Relaxed point defects in ScIn3S6 (I41/amd)

Each is one defect in a periodic cell, named by the atoms that it adds and removes. Nearby atoms may have rearranged, and its site needn't be the most stable one. Unless it was free, the lattice is the bulk crystal's, which may come from another functional.

One In vacancy (In23S48Sc8, net moment 1 μB), relaxed in r2SCAN+rVV10:
79
Lattice="-7.5524 -7.5524 0 7.5524 -7.5524 0 11.3286 11.3286 16.3949" pbc="T T T"
S -1.812 -13.238 0.01
S 1.791 -13.208 0.015
Sc -0.037 -11.33 0.007
S 1.775 -9.433 0.022
Sc -7.544 -7.554 0.003
Sc -0.045 -7.552 0.008
S -1.83 -5.654 0.013
S 1.778 -5.683 0.009
Sc 0 -3.775 0.008
S -1.814 -1.883 0.021
In 3.756 -9.416 1.505
In 3.759 -1.87 1.477
S -0.014 -11.375 2.573
S -0.021 -7.47 2.582
S 7.536 -7.491 2.577
S -0.023 -3.815 2.573
In 5.803 -5.655 2.697
In 9.27 -5.657 2.704
In -1.768 -5.642 2.693
In 1.726 -5.639 2.686
S 3.772 -3.924 2.844
S 3.763 -7.358 2.863
S -3.808 -3.921 2.856
S 3.753 0.188 2.856
S 2.083 -5.596 5.342
S 5.431 1.956 5.346
S 5.493 -5.622 5.384
S 2.024 1.929 5.388
In 3.724 -11.129 5.502
In 3.76 -7.645 5.52
In 3.791 -3.578 5.491
In 3.756 -0.097 5.512
S 5.624 -1.834 5.583
S 9.445 -1.832 5.586
S 5.567 -9.401 5.657
S 1.948 -1.85 5.654
In -0.018 -5.581 6.617
In 7.533 -5.631 6.768
Sc 5.734 -1.705 8.079
Sc 9.332 -1.703 8.082
S 7.533 0.038 8.072
S -0.019 -3.643 8.167
S 3.859 -3.564 8.244
S 11.208 -3.563 8.25
Sc 1.887 -1.852 8.215
Sc 13.181 -1.851 8.216
S 3.77 -0.037 8.238
S 11.298 -0.036 8.241
S 7.534 -3.635 8.27
S -0.018 -0.056 8.265
In 3.847 2.001 9.702
In 11.222 2.006 9.703
S 6.494 -1.53 10.717
S 8.569 -1.529 10.718
S 1.809 -1.973 10.771
S 5.707 5.579 10.772
In 7.535 -3.947 10.908
In 7.535 3.765 10.861
S 5.86 1.735 11.003
S 9.209 1.737 11.004
In 7.534 7.295 10.971
S 9.31 -5.732 11.059
S 13.31 1.821 11.06
S 7.533 3.596 13.526
S 15.087 3.615 13.549
S 7.536 0.191 13.572
S 15.085 0.17 13.569
In 5.524 1.809 13.628
In 9.545 1.814 13.629
S 11.338 0.025 13.849
In 13.043 1.888 13.758
S 3.787 3.677 13.83
S 11.282 3.683 13.833
S 11.282 7.574 13.85
In 9.576 9.436 13.757
In 7.537 -1.812 14.904
In 7.531 5.625 14.895
S 9.514 1.893 16.392
S 13.11 9.443 16.391
